Relaxed structures from a DFT study of N on O's site in amorphous In-Ga-Zn oxide (In:Ga:Zn = 2:3:1)

They can include metastable forms and reference structures, such as a clean host or a free molecule. Learned potentials proposed many of the starting structures, and made any amorphous part.

A periodic cell (Ga36In24NO101Zn12, charge -1), relaxed in r2SCAN:
174
Lattice="12.9451 0 0 0 12.9451 0 0 0 12.9451" pbc="T T T"
Ga 3.468 9.195 0.017
In 12.925 3.45 0.171
In 2.838 5.691 0.231
O 0.199 1.289 0.342
O 10.251 9.183 0.29
O 11.898 5.28 0.361
O 5.68 0.117 0.467
In 7.772 0.239 0.611
O 7.14 3.446 0.595
Ga 12.74 6.878 0.625
O 0.755 11.609 0.566
O 9.347 1.766 0.908
O 6.477 6.435 0.921
O 1.743 4.041 1.027
Zn 5.37 3.485 1.112
O 0.05 9.257 1.394
O 6.882 9.28 1.444
In 1.802 0.582 1.506
O 1.465 6.906 1.499
In 11.196 1.104 1.729
O 4.064 2.251 1.734
O 4.177 4.922 1.68
In 8.116 7.584 1.675
O 8.912 5.37 1.886
O 3.131 9.416 1.871
Ga 8.132 2.754 2.016
O 11.838 3.062 2.042
Ga 10.968 8.928 1.97
O 8.46 11.763 1.978
O 11.643 7.18 2.124
Ga 12.881 11.136 2.221
In 10.941 5.102 2.325
Ga 2.866 3.538 2.413
In 5.189 0.6 2.485
O 7.145 1.284 2.454
Ga 1.494 8.652 2.51
O 11.125 10.716 2.47
Zn 5.504 5.979 2.733
Ga 7.167 10.62 2.656
O 12.819 0.004 2.773
O 3.169 12.549 2.787
O 9.454 8.475 2.979
Ga 3.781 10.764 2.987
O 5.519 11.398 3.024
O 1.816 2.051 3.164
Zn 0.929 5.92 3.3
O 6.433 4.211 3.429
O 1.083 10.335 3.416
O 8.983 3.38 3.538
Zn 0.096 3.022 3.639
O 10.422 0.761 3.696
Ga 8.203 5.14 3.691
O 7.232 6.754 3.671
In 9.731 11.712 3.696
O 2.305 4.649 3.834
O 12.354 4.864 3.904
O 1.182 7.682 4.057
O 8.168 10.466 4.228
O 4.894 1.601 4.427
O 4.558 6.581 4.373
O 9.819 5.938 4.507
Ga 12.377 0.121 4.638
In 2.8 0.872 4.729
Ga 9.744 7.803 4.653
O 3.36 10.223 4.729
Ga 5.632 3.304 4.781
In 9.234 1.913 5.044
Ga 3.335 5.463 5.116
Ga 1.601 10.734 5.125
O 12.612 1.862 5.157
O 11.299 8.718 5.206
O 11.284 11.699 5.187
O 1.172 12.499 5.303
O 7.939 0.327 5.422
O 5.932 9.188 5.431
Ga 0.116 8.068 5.496
In 6.163 7.135 5.578
O 4.365 4.108 5.849
In 11.314 5.029 5.845
Ga 7.578 9.947 5.863
O 8.435 8.108 5.981
Ga 4.72 10.587 5.965
O 4.039 12.511 5.979
O 6.82 2.774 6.123
In 5.925 0.678 6.169
O 10.097 3.361 6.209
O 12.663 6.6 6.444
O 0.872 9.587 6.393
O 6.394 11.431 6.436
O 2.465 6.225 6.55
O 2.384 1.96 6.569
O 7.37 5.55 6.63
Ga 0.561 2.334 6.71
In 11.357 10.283 6.701
O 0.124 4.091 6.767
O 8.975 10.689 7.032
Ga 8.421 12.527 7.079
O 9.847 0.72 7.287
Ga 8.572 6.763 7.366
Ga 6.779 4.01 7.528
Ga 0.989 5.538 7.529
O 10.217 6.018 7.521
Zn 3.645 3.332 7.574
Zn 3.111 0.355 7.651
O 5.433 7.298 7.652
O 4.818 1.484 7.837
O 4.301 10.193 7.76
Zn 3.65 6.796 7.917
In 9.955 2.664 8.136
O 12.944 1.438 8.181
O 11.007 8.7 8.28
O 7.145 0.016 8.391
In 2.307 9.84 8.406
Zn 5.735 11.392 8.367
N 11.839 11.358 8.44
O 5.234 4.348 8.528
O 2.179 11.908 8.515
O 2.313 4.533 8.643
O 8.001 3.217 8.731
Ga 11.377 6.877 8.687
Zn 0.407 12.512 8.679
O 8.079 7.771 8.801
Zn 10.598 12.718 8.913
O 0.199 6.409 9.005
In 9.014 9.638 8.991
O 11.28 3.953 9.155
O 3.019 7.988 9.268
In 6.078 8.348 9.274
O 6.947 10.272 9.38
O 0.635 9.296 9.554
Ga 4.956 1.373 9.675
Ga 11.888 9.955 9.683
O 3.162 1.687 9.782
O 10.47 1.412 9.896
In 12.408 2.323 9.978
O 9.409 11.553 10.005
Ga 5.252 4.408 10.373
In 7.495 12.286 10.374
Ga 7.763 2.718 10.519
Ga 2.15 4.428 10.457
O 10.694 6.407 10.469
In 1.298 7.574 10.481
O 5.295 12.662 10.487
O 5.914 2.663 10.634
O 0.461 0.391 10.689
O 10.291 9.23 10.655
Ga 10.59 4.588 10.755
Ga 2.061 1.282 11.133
O 1.169 2.99 11.15
O 8.869 4.023 11.25
O 6.335 5.601 11.238
O 6.205 8.465 11.345
O 8.104 1.129 11.412
O 3.747 4.497 11.382
O 1.47 5.808 11.54
O 12.194 10.834 11.498
O 11.368 3.134 11.741
Ga 10.421 7.775 11.826
Zn 10.037 1.593 11.869
O 1.933 9.131 12.001
O 12.431 7.934 12.061
In 9.965 10.907 12.085
Ga 4.508 12.399 12.205
Ga 12.68 12.601 12.244
Ga 5.702 7.002 12.289
O 7.845 11.371 12.263
O 2.899 0.367 12.496
Ga 0.301 9.716 12.546
O 4.589 10.574 12.527
Zn 6.524 9.955 12.583
O 8.952 7.009 12.661
O 3.981 7.424 12.747
O 10.865 12.82 12.747
In 7.972 5.186 12.753

A periodic cell (Ga36In24NO101Zn12, charge -1), relaxed in HSE06:
174
Lattice="12.9451 0 0 0 12.9451 0 0 0 12.9451" pbc="T T T"
Ga 3.465 9.19 0.004
In 12.921 3.439 0.177
In 2.832 5.686 0.216
O 10.261 9.198 0.263
O 0.194 1.288 0.353
O 11.924 5.271 0.374
O 5.679 0.08 0.487
In 7.764 0.219 0.615
O 7.167 3.472 0.619
Ga 12.743 6.88 0.613
O 0.75 11.617 0.563
O 9.349 1.73 0.904
O 6.484 6.426 0.928
O 1.743 4.04 1.02
Zn 5.419 3.541 1.22
O 0.051 9.255 1.366
In 1.776 0.561 1.513
O 1.465 6.907 1.475
O 6.887 9.282 1.455
In 11.192 1.096 1.73
O 4.161 4.96 1.684
In 8.098 7.577 1.679
O 4.104 2.289 1.783
O 8.929 5.364 1.893
Ga 10.947 8.917 1.948
O 3.14 9.413 1.856
Ga 8.154 2.726 2.004
O 11.819 3.051 2.034
O 8.45 11.761 1.99
O 11.637 7.185 2.098
Ga 12.872 11.123 2.198
In 10.95 5.113 2.304
O 7.131 1.281 2.424
Ga 2.865 3.546 2.407
In 5.184 0.604 2.485
Ga 1.496 8.652 2.476
O 11.13 10.685 2.481
Ga 7.155 10.626 2.663
Zn 5.483 5.999 2.769
O 3.167 12.556 2.773
O 12.794 12.934 2.763
O 9.442 8.454 2.962
Ga 3.763 10.768 2.98
O 5.503 11.394 3.02
O 1.814 2.047 3.15
Zn 0.938 5.918 3.293
O 6.399 4.216 3.44
O 1.116 10.351 3.36
O 8.944 3.359 3.546
Zn 0.08 3.011 3.63
O 10.4 0.743 3.685
Ga 8.198 5.128 3.675
O 7.23 6.743 3.676
In 9.741 11.688 3.685
O 2.319 4.663 3.833
O 12.344 4.863 3.877
O 1.158 7.694 4.019
O 8.166 10.471 4.227
O 4.897 1.589 4.433
O 4.572 6.581 4.434
O 9.798 5.927 4.52
Ga 12.382 0.107 4.631
Ga 9.71 7.791 4.644
In 2.794 0.875 4.716
O 3.345 10.227 4.722
Ga 5.613 3.3 4.793
In 9.249 1.904 5.038
Ga 3.336 5.457 5.139
Ga 1.578 10.719 5.09
O 12.612 1.845 5.15
O 11.25 8.698 5.203
O 11.278 11.697 5.182
O 1.175 12.487 5.274
Ga 0.067 8.055 5.443
O 7.921 0.367 5.451
O 5.923 9.2 5.451
In 6.187 7.155 5.597
In 11.317 5.022 5.829
O 4.329 4.079 5.853
Ga 7.566 9.968 5.859
O 8.405 8.098 5.977
Ga 4.699 10.605 5.955
O 4.022 12.52 5.959
O 6.78 2.785 6.146
In 5.907 0.688 6.174
O 10.113 3.342 6.204
O 0.739 9.612 6.301
O 12.685 6.573 6.387
O 6.372 11.453 6.412
O 2.367 1.936 6.558
O 2.488 6.229 6.58
Ga 0.554 2.329 6.707
O 0.125 4.087 6.742
O 7.357 5.562 6.669
In 11.454 10.279 6.683
O 8.94 10.698 7.03
Ga 8.412 12.534 7.081
O 9.837 0.72 7.299
Ga 8.593 6.756 7.356
Ga 6.775 4.009 7.547
Ga 0.989 5.531 7.516
O 10.241 6.027 7.502
Zn 3.113 0.335 7.621
Zn 3.629 3.326 7.595
O 5.472 7.354 7.691
O 4.272 10.245 7.747
O 4.805 1.446 7.86
Zn 3.661 6.94 7.881
In 9.958 2.657 8.131
O 12.943 1.453 8.189
O 11.033 8.711 8.272
Zn 5.782 11.343 8.347
N 11.848 11.359 8.433
O 7.146 12.929 8.407
O 5.237 4.335 8.545
O 2.258 4.48 8.64
In 2.389 9.919 8.594
O 2.195 11.955 8.607
O 8.016 3.21 8.731
Ga 11.37 6.886 8.689
Zn 0.402 12.531 8.705
O 8.167 7.76 8.814
Zn 10.594 12.716 8.905
O 0.196 6.432 8.971
In 9.051 9.659 8.958
O 11.269 3.941 9.154
O 3.02 8.026 9.305
In 6.2 8.283 9.335
O 6.976 10.237 9.382
O 0.648 9.306 9.562
Ga 4.955 1.366 9.696
Ga 11.898 9.96 9.672
O 10.487 1.414 9.893
O 3.189 1.753 9.85
In 12.408 2.332 9.983
O 9.41 11.551 10.004
Ga 5.253 4.396 10.386
In 7.499 12.282 10.379
Ga 7.773 2.715 10.516
Ga 2.151 4.41 10.453
O 10.697 6.4 10.466
In 1.285 7.563 10.463
O 5.305 12.668 10.516
O 5.932 2.663 10.629
O 10.302 9.233 10.636
O 0.466 0.407 10.706
Ga 10.582 4.581 10.745
Ga 2.063 1.294 11.155
O 1.153 2.993 11.163
O 8.862 4.033 11.246
O 6.331 5.603 11.242
O 8.111 1.125 11.404
O 3.743 4.514 11.373
O 6.236 8.442 11.38
O 1.482 5.813 11.516
O 12.202 10.835 11.489
O 11.366 3.142 11.741
Ga 10.416 7.781 11.812
Zn 10.044 1.577 11.862
O 12.428 7.924 12.047
O 1.933 9.134 11.984
In 9.973 10.909 12.058
Ga 4.503 12.396 12.216
Ga 12.682 12.601 12.245
Ga 5.694 6.987 12.309
O 7.858 11.372 12.258
O 2.897 0.37 12.515
Ga 0.295 9.701 12.522
O 4.582 10.564 12.498
Zn 6.525 9.961 12.597
O 8.97 7.003 12.678
O 3.979 7.42 12.745
O 10.872 12.805 12.744
In 7.979 5.192 12.753
